Relaxed surfaces of Bi3Ru3O11 (Pn-3)

Miller indices refer to the conventional cell with roughly a = 9.3 Å. A slab's termination, or an adsorbate's site, needn't be the most stable one. Unless it was free, the lattice is the bulk crystal's, which may come from another functional.

A (111) slab (24 Bi, 88 O and 24 Ru atoms, net moment 4.7 μB), relaxed in r2SCAN:
136
Lattice="13.1571 0 0 6.5553 11.4078 0 0 0 25.8382" pbc="T T F"
O 10.007 7.537 6.716
O 13.187 0.947 6.939
O 14.345 5.562 7.401
O 6.512 1.076 7.914
O 4.367 5.259 7.91
O 8.79 4.962 8.047
Bi 1.765 1.1 8.142
Bi 11.477 1.374 8.107
Ru 9.612 6.619 8.074
O 14.962 9.387 8.248
Ru 15.767 5.134 8.257
Bi 6.37 8.926 8.442
Ru 13.995 11 8.455
O 11.347 3.638 8.665
O 17.543 8.021 8.679
O 10.716 11.121 8.693
O 2.321 3.516 9.134
O 8.512 7.693 9.214
O 7.907 10.665 9.216
O 18.359 10.652 9.151
O 9.01 0.235 9.257
O 13.19 1.665 9.431
O 10.848 6.294 9.506
Bi 13.214 7.575 9.454
Ru 5.525 0.593 9.625
Ru 9.914 4.484 9.606
O 4.73 2.324 9.696
O 8.854 2.902 9.738
O 6.246 6.229 9.656
Ru 4.315 6.281 9.681
O 15.381 6.303 9.725
O 13.038 10.231 9.85
Bi 16.409 9.465 9.955
Bi 6.65 3.756 10.215
Bi 9.82 9.75 10.304
Bi 13.043 3.813 10.446
O 6.644 8.847 10.609
O 2.235 1.363 10.718
O 10.943 1.232 10.751
O 6.974 1.502 10.827
O 4.375 4.63 10.814
Ru 8.966 1.364 10.918
Ru 3.287 2.994 10.88
O 8.469 5.291 10.857
Ru 7.542 7.043 10.866
Bi 19.658 11.405 10.906
O 13.075 6.096 11.047
O 11.796 8.416 10.989
O 14.493 8.353 11.012
O 4.628 0 11.263
O 10.932 4.046 11.259
O 17.352 7.324 11.263
O 14.973 3.906 11.906
O 8.989 7.908 11.915
O 15.445 11.062 11.933
O 12.765 2.432 12.24
O 8.834 10.616 12.21
Ru 10.786 2.363 12.343
Bi 11.275 6.756 12.331
Ru 5.661 8.15 12.269
Bi 13.236 9.672 12.31
O 17.859 9.778 12.288
Ru 3.251 0.952 12.357
O 6.595 6.436 12.448
Bi 14.867 6.548 12.374
O 8.826 2.467 12.514
O 4.328 2.591 12.49
O 6.616 3.809 12.492
O 13.12 7.612 13.346
O 15.408 8.83 13.348
O 10.91 8.955 13.324
O 13.14 4.985 13.391
Bi 6.499 1.749 13.529
Bi 8.461 4.665 13.507
Bi 4.869 4.873 13.464
Ru 8.95 9.059 13.496
Ru 16.485 10.47 13.481
O 10.902 0.806 13.628
O 1.876 1.643 13.55
Ru 14.075 3.271 13.569
O 6.971 8.989 13.599
O 4.291 0.359 13.905
O 10.746 3.513 13.924
O 4.762 7.515 13.932
O 8.553 0.013 14.576
O 2.383 4.097 14.575
O 8.803 7.375 14.58
O 7.94 3.005 14.85
O 5.243 3.068 14.826
O 6.661 5.326 14.791
Bi 0.077 0.016 14.933
Ru 10.77 10.058 14.92
Ru 12.194 4.378 14.972
O 11.266 6.13 14.981
O 15.361 6.792 15.024
Ru 16.449 8.427 14.958
O 12.762 9.919 15.011
O 17.501 10.058 15.12
O 8.792 10.19 15.087
O 13.092 2.574 15.229
Bi 6.692 7.609 15.392
Bi 9.916 1.671 15.534
Bi 13.085 7.665 15.623
Bi 3.327 1.957 15.883
O 6.698 1.19 15.988
O 4.355 5.119 16.114
O 10.882 8.52 16.1
O 15.006 9.097 16.142
Ru 15.421 5.14 16.157
O 13.489 5.192 16.183
Ru 9.822 6.938 16.233
Ru 14.211 10.829 16.214
O 8.887 5.127 16.332
Bi 6.521 3.846 16.384
O 6.546 9.757 16.407
O 11.829 0.756 16.622
O 11.223 3.728 16.624
O 10.726 11.186 16.581
O 1.376 0.77 16.687
O 17.415 7.906 16.705
O 9.019 0.301 17.145
O 2.192 3.4 17.159
O 8.389 7.784 17.173
Ru 5.74 0.422 17.383
Bi 13.366 2.495 17.396
O 4.774 2.034 17.59
Ru 3.969 6.287 17.581
Bi 8.259 10.047 17.732
Bi 17.971 10.321 17.697
Ru 10.124 4.802 17.764
O 10.946 6.46 17.791
O 15.369 6.162 17.928
O 13.223 10.345 17.924
O 5.391 5.859 18.437
O 6.548 10.474 18.899
O 9.729 3.884 19.122
